Relaxed structures from a DFT study of S on Se's site in free-standing monolayer 1T-PtSe2

They can include metastable forms and reference structures, such as a clean host or a free molecule. Learned potentials proposed many of the starting structures, and made any amorphous part.

A slab (Pt25SSe49, charge +2), relaxed in r2SCAN+rVV10:
75
Lattice="18.4222 0 0 -9.2111 15.9541 0 0 0 19" pbc="T T F"
Se 17.056 1.466 7.916
Se -0.112 3.64 7.917
Se 2.004 0.97 8.225
Se 3.693 4.222 8.269
Se 1.782 7.385 8.315
Se 5.51 7.442 8.333
Se 3.663 10.649 8.348
Se 7.364 10.653 8.333
Se 9.244 13.835 8.269
Se 5.549 13.91 8.315
Se 5.566 1.024 8.388
Se 9.23 1.053 8.415
Se 12.915 1.113 8.377
Se 7.379 4.236 8.37
Se 11.055 4.254 8.418
Se 14.711 4.269 8.421
Se -1.875 7.404 8.376
Se 9.214 7.444 8.368
Se 12.898 7.444 8.418
Se -3.666 10.626 8.415
Se -0.014 10.638 8.357
Se 11.075 10.637 8.37
Se -5.472 13.813 8.388
Se -1.823 13.816 8.417
Se 1.834 13.839 8.357
Pt 0.054 0.077 9.492
Pt 1.802 3.106 9.491
Pt 3.657 6.341 9.622
Pt 7.391 12.807 9.622
Pt 11.076 -0.001 9.717
Pt 14.746 0.051 9.692
Pt 5.515 3.181 9.663
Pt 9.205 3.191 9.726
Pt 16.571 3.194 9.683
Pt -0.039 6.35 9.691
Pt 7.354 6.382 9.672
Pt 11.037 6.391 9.726
Pt 1.831 9.546 9.661
Pt -5.529 9.578 9.726
Pt -1.83 9.553 9.717
Pt 5.52 9.577 9.653
Pt 9.203 9.585 9.672
Pt -7.366 12.778 9.663
Pt -3.667 12.751 9.737
Pt 0.02 12.752 9.716
Pt 3.703 12.787 9.661
Pt -5.494 15.936 9.701
Pt -1.823 15.946 9.738
Pt 12.887 3.207 9.753
Pt 14.72 6.38 9.753
S 0.034 2.107 10.783
Se 3.613 2.174 10.949
Se 1.797 5.208 10.892
Se 7.442 14.985 10.892
Se 7.342 2.139 11.036
Se 14.772 2.147 11.047
Se -1.842 5.277 11.045
Se 5.492 5.315 10.969
Se 9.179 5.331 11.03
Se 0.016 8.444 10.958
Se 3.679 8.465 10.964
Se 7.351 8.52 10.981
Se 11.026 8.53 11.03
Se -5.55 11.717 11.036
Se 1.89 11.673 10.989
Se 5.563 11.727 10.964
Se 9.197 11.732 10.969
Se -7.444 14.929 10.95
Se 3.749 14.91 10.959
Se 11.051 2.124 11.066
Se 12.869 5.334 11.084
Se -3.682 8.513 11.065
Se -1.812 11.673 11.053
Se -3.673 14.884 11.073
Se 0.039 14.878 11.054

A slab (Pt25SSe49, charge +2), relaxed in r2SCAN+rVV10:
75
Lattice="18.4222 0 0 -9.2111 15.9541 0 0 0 19" pbc="T T F"
Se 7.391 4.267 7.949
Se 5.499 1.007 8.049
Se 9.198 1.044 7.995
Se 16.588 1.042 7.965
Se 1.902 1.063 8.018
Se 12.89 1.059 7.969
Se 11.09 4.266 7.971
Se 5.498 7.429 8.013
Se 9.236 7.472 7.98
Se 12.938 7.471 8.033
Se 3.658 10.609 8.027
Se 7.361 10.627 7.983
Se 1.816 13.804 8.019
Se 5.495 13.803 7.966
Se 9.191 13.836 7.967
Se 0.061 4.167 8.119
Se 3.614 4.235 8.069
Se 14.785 4.238 8.056
Se -1.803 7.417 8.065
Se 1.831 7.411 8.078
Se -0.01 10.618 8.065
Se -3.682 10.669 8.064
Se 11.064 10.688 8.063
Se -1.861 13.817 8.065
Se -5.553 13.905 8.112
Pt 16.571 3.149 9.313
Pt 5.569 3.205 9.303
Pt 9.234 3.196 9.29
Pt 12.914 3.19 9.308
Pt 7.387 6.392 9.3
Pt 11.071 6.391 9.31
Pt 5.522 9.562 9.33
Pt 9.222 9.589 9.319
Pt 3.669 12.747 9.329
Pt 7.347 12.758 9.294
Pt 11.017 12.786 9.317
Pt 1.841 15.948 9.316
Pt 5.515 15.935 9.285
Pt 9.19 15.935 9.286
Pt 7.373 0.001 9.365
Pt 0.019 6.331 9.41
Pt -3.672 6.357 9.358
Pt 3.686 6.36 9.383
Pt -5.539 9.595 9.362
Pt -1.846 9.56 9.383
Pt 1.835 9.552 9.381
Pt -3.701 12.791 9.404
Pt -0.009 12.754 9.374
Pt 3.682 0.066 9.485
Pt 1.9 3.1 9.488
Se 11.073 2.137 10.618
Se 14.758 2.085 10.646
Se 7.409 2.163 10.632
Se 5.583 5.315 10.642
Se 9.233 5.324 10.613
Se 7.392 8.513 10.631
Se 5.53 11.697 10.64
Se 3.689 14.89 10.631
Se 7.35 14.883 10.614
Se 3.847 2.204 10.749
Se -1.83 5.228 10.702
Se 12.885 5.305 10.666
Se -3.709 8.49 10.679
Se -0.009 8.48 10.71
Se 3.704 8.497 10.687
Se 11.041 8.504 10.671
Se -1.858 11.693 10.707
Se 1.846 11.694 10.687
Se 9.19 11.743 10.654
Se -5.587 11.758 10.704
Se 0.015 14.903 10.674
Se 1.865 5.281 10.764
Se -3.663 14.912 10.757
S 0.563 1.655 10.909
Se -7.475 15.584 11.051

A slab (Pt25SSe49, charge +2), relaxed in r2SCAN+rVV10:
75
Lattice="18.4222 0 0 -9.2111 15.9541 0 0 0 19" pbc="T T F"
Se 1.854 1.058 8.12
Se 16.564 1.061 8.127
Se -0.004 4.272 8.129
Se 5.533 1.07 8.175
Se 9.209 1.072 8.194
Se 12.888 1.068 8.178
Se 3.676 4.252 8.188
Se 7.366 4.263 8.209
Se 11.053 4.259 8.206
Se 14.743 4.252 8.191
Se 1.846 7.448 8.179
Se 5.523 7.445 8.211
Se 9.206 7.45 8.223
Se 12.892 7.443 8.206
Se -1.85 7.451 8.18
Se -3.692 10.633 8.194
Se -0.003 10.638 8.188
Se 3.687 10.635 8.192
Se 7.368 10.641 8.212
Se 11.046 10.636 8.209
Se -5.53 13.818 8.175
Se -1.846 13.829 8.189
Se 1.84 13.828 8.187
Se 5.526 13.824 8.178
Se 9.21 13.838 8.188
Pt 0.001 0.035 9.465
Pt 3.682 0 9.485
Pt 7.367 0.003 9.519
Pt 11.054 0.001 9.518
Pt 14.741 0.004 9.492
Pt -1.816 3.177 9.473
Pt 1.814 3.173 9.466
Pt 5.518 3.189 9.521
Pt 9.211 3.193 9.535
Pt 12.904 3.187 9.521
Pt -3.678 6.375 9.523
Pt -0.001 6.379 9.494
Pt 3.675 6.372 9.524
Pt 11.056 6.38 9.545
Pt -1.843 9.572 9.52
Pt 1.843 9.569 9.516
Pt 5.525 9.574 9.538
Pt 12.894 9.57 9.534
Pt -7.372 12.772 9.521
Pt -3.688 12.763 9.518
Pt 0 12.764 9.519
Pt 3.688 12.764 9.515
Pt 7.373 12.778 9.525
Pt 7.364 6.383 9.551
Pt 9.209 9.579 9.552
S 0.002 2.127 10.645
Se 3.653 2.119 10.82
Se 14.771 2.123 10.827
Se -1.822 5.293 10.828
Se 1.822 5.286 10.826
Se 0.003 8.496 10.843
Se 1.847 11.698 10.848
Se -7.38 14.921 10.82
Se -3.696 14.896 10.839
Se 3.698 14.895 10.841
Se 7.387 14.926 10.826
Se 7.363 2.125 10.856
Se 11.063 2.123 10.855
Se 5.516 5.308 10.864
Se 9.213 5.315 10.875
Se 12.908 5.309 10.86
Se -3.677 8.502 10.856
Se 3.679 8.5 10.857
Se 7.366 8.511 10.88
Se 11.058 8.508 10.874
Se -5.528 11.704 10.855
Se -1.841 11.7 10.852
Se 5.532 11.71 10.857
Se 9.213 11.716 10.866
Se 0.001 14.89 10.851

A slab (Pt25SSe49, charge +2, net moment 2 μB), relaxed in r2SCAN+rVV10:
75
Lattice="18.4222 0 0 -9.2111 15.9541 0 0 0 19" pbc="T T F"
Se 1.86 1.053 8.122
Se 16.572 1.053 8.125
Se 0.005 4.267 8.125
Se 5.538 1.066 8.172
Se 9.217 1.069 8.188
Se 12.896 1.066 8.176
Se 3.683 4.248 8.187
Se 14.75 4.247 8.189
Se 7.373 4.255 8.208
Se 11.062 4.255 8.21
Se -1.844 7.444 8.175
Se 1.855 7.444 8.175
Se 5.535 7.439 8.209
Se 9.217 7.442 8.226
Se 12.899 7.438 8.209
Se -3.686 10.628 8.188
Se 0.006 10.632 8.181
Se 3.697 10.629 8.19
Se 7.379 10.633 8.209
Se 11.055 10.632 8.208
Se -5.523 13.816 8.172
Se -1.837 13.824 8.179
Se 1.849 13.825 8.181
Se 5.534 13.817 8.175
Se 9.216 13.832 8.187
Pt 0.006 0.029 9.466
Pt 3.688 -0.002 9.485
Pt 7.373 -0.001 9.51
Pt 11.061 0 9.513
Pt 14.746 -0.001 9.489
Pt -1.808 3.171 9.468
Pt 1.82 3.171 9.466
Pt 5.522 3.185 9.519
Pt 9.217 3.189 9.535
Pt 12.912 3.185 9.523
Pt -3.671 6.37 9.522
Pt 0.006 6.375 9.489
Pt 3.682 6.37 9.521
Pt -5.522 9.569 9.534
Pt -1.838 9.566 9.512
Pt 1.849 9.567 9.513
Pt 5.533 9.569 9.535
Pt -7.366 12.771 9.519
Pt -3.682 12.76 9.51
Pt 0.005 12.76 9.511
Pt 3.693 12.761 9.513
Pt 7.378 12.771 9.521
Pt 7.371 6.376 9.551
Pt 11.063 6.376 9.552
Pt 9.217 9.573 9.551
S 0.006 2.124 10.644
Se 3.656 2.119 10.82
Se 14.778 2.119 10.824
Se -1.815 5.288 10.824
Se 1.827 5.287 10.822
Se 0.005 8.494 10.837
Se -1.838 11.696 10.843
Se 1.848 11.696 10.844
Se -7.375 14.919 10.82
Se -3.689 14.893 10.834
Se 0.005 14.888 10.843
Se 3.7 14.893 10.838
Se 7.388 14.919 10.823
Se 7.365 2.121 10.852
Se 11.067 2.121 10.854
Se 5.518 5.306 10.863
Se 9.217 5.31 10.878
Se 12.916 5.307 10.865
Se -3.672 8.5 10.854
Se 3.683 8.499 10.854
Se 7.371 8.508 10.877
Se 11.063 8.508 10.878
Se -5.523 11.706 10.851
Se 5.534 11.706 10.854
Se 9.217 11.713 10.863

A slab (Pt25SSe49), relaxed in r2SCAN+rVV10:
75
Lattice="18.4222 0 0 -9.2111 15.9541 0 0 0 19" pbc="T T F"
Se 1.856 1.056 8.137
Se 16.567 1.057 8.137
Se 0 4.27 8.139
Se 5.533 1.067 8.19
Se 9.211 1.066 8.204
Se 12.89 1.067 8.189
Se 3.678 4.251 8.199
Se 7.367 4.255 8.213
Se 11.055 4.255 8.212
Se 14.745 4.251 8.199
Se -1.848 7.449 8.19
Se 1.848 7.449 8.19
Se 5.526 7.444 8.213
Se 9.211 7.445 8.22
Se 12.896 7.444 8.213
Se -3.687 10.635 8.205
Se 0 10.636 8.199
Se 3.687 10.635 8.204
Se 7.37 10.637 8.213
Se 11.053 10.637 8.213
Se -5.526 13.82 8.191
Se -1.842 13.827 8.199
Se 1.842 13.827 8.199
Se 5.526 13.82 8.19
Se 9.211 13.833 8.198
Pt 0 0.032 9.473
Pt 3.681 0.002 9.498
Pt 7.367 0.001 9.523
Pt 11.055 0.001 9.522
Pt 14.741 0.002 9.497
Pt -1.814 3.175 9.475
Pt 1.815 3.175 9.474
Pt 5.517 3.189 9.524
Pt 9.211 3.19 9.534
Pt 12.905 3.189 9.524
Pt -3.678 6.375 9.524
Pt 0 6.379 9.498
Pt 3.678 6.375 9.524
Pt 7.367 6.381 9.54
Pt 11.056 6.38 9.54
Pt -5.526 9.573 9.535
Pt -1.842 9.571 9.523
Pt 1.842 9.571 9.523
Pt 5.526 9.573 9.534
Pt 9.211 9.575 9.54
Pt -7.371 12.772 9.525
Pt -3.686 12.765 9.524
Pt 0 12.764 9.524
Pt 3.686 12.765 9.523
Pt 7.372 12.772 9.524
S 0 2.126 10.649
Se 3.652 2.124 10.823
Se 14.77 2.123 10.823
Se -1.823 5.292 10.823
Se 1.823 5.292 10.823
Se 0 8.497 10.84
Se -1.842 11.7 10.849
Se 1.843 11.7 10.848
Se -7.383 14.92 10.822
Se -3.695 14.897 10.84
Se 0 14.891 10.848
Se 3.695 14.897 10.84
Se 7.382 14.92 10.822
Se 7.362 2.126 10.85
Se 11.061 2.126 10.85
Se 5.517 5.312 10.854
Se 9.211 5.315 10.862
Se 12.906 5.312 10.855
Se -3.679 8.503 10.851
Se 3.679 8.504 10.851
Se 7.367 8.51 10.863
Se 11.055 8.51 10.863
Se -5.529 11.707 10.852
Se 5.529 11.708 10.851
Se 9.211 11.711 10.855

A slab (Pt25SSe49, charge +1, net moment 1 μB), relaxed in r2SCAN+rVV10:
75
Lattice="18.4222 0 0 -9.2111 15.9541 0 0 0 19" pbc="T T F"
Se 1.855 1.058 8.129
Se 16.564 1.06 8.135
Se -0.004 4.272 8.137
Se 5.533 1.07 8.182
Se 9.21 1.071 8.199
Se 12.888 1.07 8.187
Se 3.676 4.253 8.195
Se 7.365 4.262 8.211
Se 11.052 4.26 8.211
Se 14.742 4.253 8.2
Se -1.851 7.45 8.189
Se 1.844 7.449 8.187
Se 5.521 7.447 8.213
Se 12.892 7.445 8.212
Se 9.206 7.45 8.222
Se -3.691 10.635 8.199
Se -0.003 10.637 8.194
Se 3.684 10.637 8.199
Se 7.366 10.642 8.212
Se 11.047 10.637 8.21
Se -5.528 13.82 8.181
Se -1.844 13.829 8.192
Se 1.84 13.83 8.193
Se 5.524 13.825 8.185
Se 9.209 13.837 8.192
Pt 0.002 0.033 9.47
Pt 3.684 0 9.49
Pt 7.369 0.001 9.519
Pt 11.055 0.001 9.521
Pt 14.741 0.003 9.498
Pt -1.816 3.176 9.478
Pt 1.815 3.173 9.471
Pt 5.519 3.189 9.521
Pt 9.211 3.192 9.535
Pt 12.903 3.189 9.525
Pt -3.679 6.375 9.526
Pt -0.001 6.377 9.5
Pt 3.676 6.373 9.526
Pt 7.364 6.383 9.545
Pt 11.054 6.382 9.543
Pt -5.527 9.572 9.534
Pt -1.842 9.57 9.522
Pt 1.842 9.569 9.521
Pt 5.525 9.575 9.537
Pt 9.209 9.578 9.545
Pt -7.371 12.772 9.521
Pt -3.686 12.763 9.519
Pt 0.001 12.763 9.521
Pt 3.687 12.765 9.52
Pt 7.372 12.776 9.524
S 0.003 2.125 10.649
Se 3.656 2.119 10.821
Se 14.77 2.122 10.827
Se -1.822 5.291 10.828
Se 1.824 5.286 10.827
Se 0.003 8.495 10.844
Se -1.839 11.697 10.85
Se 1.847 11.696 10.849
Se -7.377 14.919 10.82
Se -3.691 14.894 10.838
Se 0.003 14.888 10.849
Se 3.698 14.894 10.842
Se 7.387 14.922 10.825
Se 7.365 2.123 10.852
Se 11.062 2.122 10.853
Se 5.518 5.308 10.859
Se 9.213 5.314 10.868
Se 12.906 5.31 10.859
Se -3.677 8.502 10.854
Se 3.681 8.5 10.855
Se 7.367 8.51 10.871
Se 11.057 8.509 10.868
Se -5.526 11.705 10.852
Se 5.533 11.708 10.855
Se 9.214 11.713 10.859

A slab (Pt25SSe49), relaxed in HSE06:
75
Lattice="18.4601 0 0 -9.23 15.9869 0 0 0 19" pbc="T T F"
Se 1.859 1.058 8.16
Se 5.544 1.069 8.212
Se 9.23 1.068 8.225
Se 12.916 1.069 8.212
Se 16.601 1.058 8.16
Se 0 4.278 8.16
Se 3.685 4.259 8.221
Se 7.383 4.264 8.234
Se 11.078 4.264 8.234
Se 14.775 4.259 8.222
Se -1.852 7.464 8.212
Se 1.851 7.464 8.212
Se 5.538 7.459 8.234
Se 9.23 7.461 8.241
Se 12.922 7.459 8.234
Se -3.694 10.657 8.226
Se 0 10.658 8.221
Se 3.694 10.657 8.226
Se 7.385 10.659 8.235
Se 11.075 10.659 8.235
Se -5.538 13.849 8.212
Se 5.537 13.849 8.212
Se -1.846 13.855 8.221
Se 1.846 13.855 8.221
Se 9.23 13.863 8.221
Pt 0 0.032 9.474
Pt 3.689 0.002 9.498
Pt 7.383 0.001 9.522
Pt 11.077 0.001 9.522
Pt 14.771 0.002 9.498
Pt -1.818 3.181 9.475
Pt 1.818 3.181 9.475
Pt 5.529 3.195 9.524
Pt 9.23 3.197 9.533
Pt 12.931 3.195 9.524
Pt -3.686 6.388 9.524
Pt 0 6.391 9.498
Pt 3.685 6.388 9.524
Pt 7.382 6.393 9.539
Pt 11.078 6.393 9.539
Pt -5.537 9.593 9.534
Pt -1.846 9.591 9.522
Pt 1.846 9.591 9.522
Pt 5.537 9.593 9.534
Pt 9.23 9.595 9.54
Pt -7.387 12.799 9.524
Pt -3.693 12.791 9.523
Pt 0 12.79 9.523
Pt 3.693 12.791 9.523
Pt 7.387 12.799 9.524
S 0 2.131 10.629
Se 3.66 2.128 10.801
Se 7.377 2.13 10.828
Se 11.083 2.13 10.828
Se 14.8 2.128 10.801
Se -1.827 5.303 10.801
Se 1.827 5.303 10.801
Se 5.528 5.323 10.832
Se 9.23 5.326 10.84
Se 12.932 5.323 10.832
Se -3.687 8.521 10.828
Se 0 8.515 10.818
Se 3.687 8.521 10.828
Se 7.382 8.527 10.84
Se 11.078 8.527 10.84
Se -5.54 11.731 10.829
Se -1.846 11.724 10.826
Se 1.846 11.724 10.826
Se 5.54 11.731 10.828
Se 9.23 11.735 10.832
Se -3.702 14.927 10.818
Se 0 14.922 10.826
Se 3.702 14.927 10.818
Se -7.397 14.951 10.801
Se 7.397 14.951 10.801

A slab (Pt25SSe49, charge -1, net moment 1 μB), relaxed in r2SCAN+rVV10:
75
Lattice="18.4222 0 0 -9.2111 15.9541 0 0 0 19" pbc="T T F"
Se 1.857 1.055 8.125
Se 16.553 1.063 8.128
Se -0.013 4.279 8.128
Se 5.526 1.071 8.195
Se 9.207 1.072 8.192
Se 12.89 1.068 8.192
Se 3.682 4.25 8.191
Se 7.36 4.261 8.218
Se 11.052 4.26 8.201
Se 14.743 4.252 8.2
Se -1.849 7.448 8.191
Se 5.529 7.443 8.209
Se 12.89 7.444 8.2
Se 1.838 7.456 8.187
Se 9.202 7.45 8.226
Se -3.694 10.635 8.191
Se 0 10.636 8.203
Se 3.678 10.64 8.205
Se 7.372 10.636 8.209
Se 11.044 10.641 8.217
Se -5.533 13.825 8.195
Se -1.847 13.83 8.189
Se 1.843 13.827 8.204
Se 5.516 13.825 8.188
Se 9.213 13.832 8.191
Pt 0.004 0.031 9.465
Pt 3.673 0.007 9.498
Pt 11.052 0.002 9.523
Pt 14.739 0.004 9.496
Pt -1.815 3.175 9.47
Pt 1.818 3.172 9.465
Pt 5.512 3.194 9.527
Pt 9.216 3.189 9.529
Pt 12.901 3.19 9.523
Pt -3.681 6.378 9.523
Pt -0.002 6.379 9.496
Pt 3.683 6.372 9.519
Pt 7.361 6.385 9.546
Pt 11.059 6.379 9.535
Pt -5.522 9.569 9.528
Pt -1.844 9.574 9.523
Pt 1.839 9.573 9.525
Pt 5.532 9.57 9.532
Pt 9.205 9.578 9.545
Pt -3.68 12.76 9.516
Pt -0.002 12.765 9.525
Pt 3.683 12.766 9.525
Pt 7.377 12.77 9.52
Pt 11.044 12.775 9.527
Pt -1.837 15.952 9.517
S 0.002 2.126 10.637
Se 3.655 2.124 10.827
Se 7.37 2.121 10.844
Se 11.058 2.127 10.85
Se 14.779 2.121 10.824
Se -1.816 5.286 10.824
Se 1.825 5.292 10.812
Se -3.682 8.505 10.849
Se 0.008 8.49 10.846
Se 3.681 8.503 10.844
Se -5.52 11.702 10.844
Se -1.845 11.702 10.849
Se 5.531 11.706 10.844
Se -7.381 14.918 10.827
Se -3.686 14.892 10.83
Se -0.003 14.892 10.849
Se 3.706 14.893 10.846
Se 7.383 14.92 10.812
Se 5.518 5.314 10.864
Se 9.221 5.31 10.86
Se 12.903 5.314 10.852
Se 7.367 8.51 10.875
Se 11.066 8.505 10.86
Se 1.853 11.694 10.857
Se 9.211 11.709 10.864

A slab (Pt25SSe49, charge -2), relaxed in r2SCAN+rVV10:
75
Lattice="18.4222 0 0 -9.2111 15.9541 0 0 0 19" pbc="T T F"
Se 1.859 1.054 8.115
Se 16.543 1.069 8.114
Se -0.023 4.284 8.114
Se 5.518 1.076 8.198
Se 9.205 1.075 8.18
Se 12.886 1.07 8.193
Se 3.684 4.249 8.183
Se 7.353 4.267 8.223
Se 11.049 4.263 8.19
Se 14.739 4.254 8.201
Se 5.532 7.442 8.202
Se 12.886 7.445 8.19
Se -1.852 7.45 8.193
Se 1.828 7.461 8.177
Se 9.195 7.455 8.233
Se -3.698 10.636 8.18
Se -0.003 10.638 8.204
Se 3.668 10.646 8.197
Se 7.374 10.634 8.202
Se 11.035 10.644 8.223
Se -5.542 13.828 8.198
Se -1.85 13.831 8.177
Se 1.84 13.829 8.205
Se 5.506 13.831 8.177
Se 9.216 13.831 8.184
Pt 0.006 0.03 9.456
Pt 3.667 0.011 9.498
Pt 11.047 0.005 9.522
Pt 14.74 0.005 9.489
Pt -1.814 3.175 9.463
Pt 1.819 3.171 9.456
Pt 5.506 3.197 9.529
Pt 9.223 3.185 9.525
Pt 12.898 3.192 9.523
Pt -3.685 6.379 9.523
Pt -0.003 6.378 9.489
Pt 3.686 6.37 9.512
Pt 11.065 6.375 9.532
Pt -5.516 9.565 9.524
Pt -1.849 9.576 9.522
Pt 1.838 9.572 9.52
Pt 5.536 9.567 9.526
Pt -3.674 12.756 9.511
Pt -0.007 12.767 9.524
Pt 3.683 12.767 9.52
Pt 7.38 12.768 9.513
Pt 11.037 12.778 9.529
Pt -1.83 15.949 9.511
Pt 7.355 6.388 9.55
Pt 9.199 9.582 9.55
S 0.003 2.126 10.626
Se 3.656 2.124 10.832
Se 7.379 2.116 10.838
Se 14.791 2.116 10.824
Se -1.806 5.278 10.823
Se 1.825 5.291 10.801
Se 0.016 8.483 10.845
Se 3.682 8.501 10.834
Se -5.511 11.697 10.838
Se 5.532 11.705 10.834
Se -7.38 14.918 10.832
Se -3.679 14.887 10.823
Se 3.715 14.89 10.845
Se 7.384 14.92 10.801
Se 11.058 2.128 10.853
Se 5.519 5.312 10.873
Se 9.232 5.303 10.858
Se 12.902 5.315 10.856
Se -3.683 8.504 10.852
Se 7.369 8.509 10.886
Se 11.077 8.498 10.858
Se -1.845 11.7 10.851
Se 1.86 11.689 10.856
Se 9.213 11.709 10.873
Se -0.002 14.892 10.851

A slab (Pt25SSe49), relaxed in rev-vdW-DF2:
75
Lattice="18.5935 0 0 -9.2967 16.1024 0 0 0 19" pbc="T T F"
Se 1.874 1.065 8.134
Se 16.72 1.066 8.134
Se -0.001 4.31 8.135
Se 5.584 1.076 8.19
Se 9.297 1.076 8.204
Se 13.01 1.076 8.189
Se 3.713 4.291 8.199
Se 7.436 4.295 8.214
Se 11.157 4.295 8.213
Se 14.881 4.291 8.2
Se -1.865 7.519 8.19
Se 1.865 7.519 8.19
Se 5.578 7.513 8.214
Se 9.297 7.514 8.221
Se 13.016 7.513 8.214
Se -3.721 10.734 8.205
Se 0 10.735 8.2
Se 3.721 10.734 8.205
Se 7.439 10.735 8.213
Se 11.155 10.735 8.214
Se -5.578 13.948 8.191
Se 5.577 13.948 8.189
Se -1.86 13.955 8.2
Se 1.859 13.955 8.2
Se 9.297 13.961 8.198
Pt 0 0.032 9.471
Pt 3.715 0.002 9.498
Pt 7.436 0.001 9.524
Pt 11.158 0.001 9.524
Pt 14.878 0.002 9.498
Pt -1.831 3.204 9.473
Pt 1.831 3.204 9.473
Pt 5.569 3.218 9.526
Pt 9.297 3.219 9.536
Pt 13.025 3.218 9.525
Pt -3.712 6.434 9.526
Pt 0 6.438 9.498
Pt 3.712 6.434 9.526
Pt 7.435 6.44 9.542
Pt 11.158 6.439 9.542
Pt -5.577 9.662 9.537
Pt -1.859 9.66 9.525
Pt 1.859 9.66 9.525
Pt 5.577 9.662 9.536
Pt 9.297 9.664 9.542
Pt -7.44 12.891 9.526
Pt -3.72 12.883 9.525
Pt 0 12.882 9.526
Pt 3.72 12.883 9.525
Pt 7.44 12.891 9.525
S 0 2.146 10.643
Se 3.685 2.143 10.825
Se 14.908 2.143 10.824
Se -1.839 5.34 10.825
Se 1.839 5.34 10.824
Se 0 8.576 10.843
Se -3.729 15.035 10.843
Se 3.729 15.035 10.842
Se -7.452 15.06 10.823
Se 7.451 15.059 10.823
Se 7.43 2.145 10.853
Se 11.164 2.145 10.853
Se 5.568 5.362 10.857
Se 9.297 5.365 10.866
Se 13.026 5.361 10.857
Se -3.713 8.582 10.854
Se 3.713 8.583 10.854
Se 7.435 8.589 10.866
Se 11.158 8.589 10.866
Se -5.58 11.816 10.855
Se -1.86 11.809 10.852
Se 1.86 11.809 10.851
Se 5.581 11.816 10.854
Se 9.296 11.82 10.858
Se 0 15.03 10.851
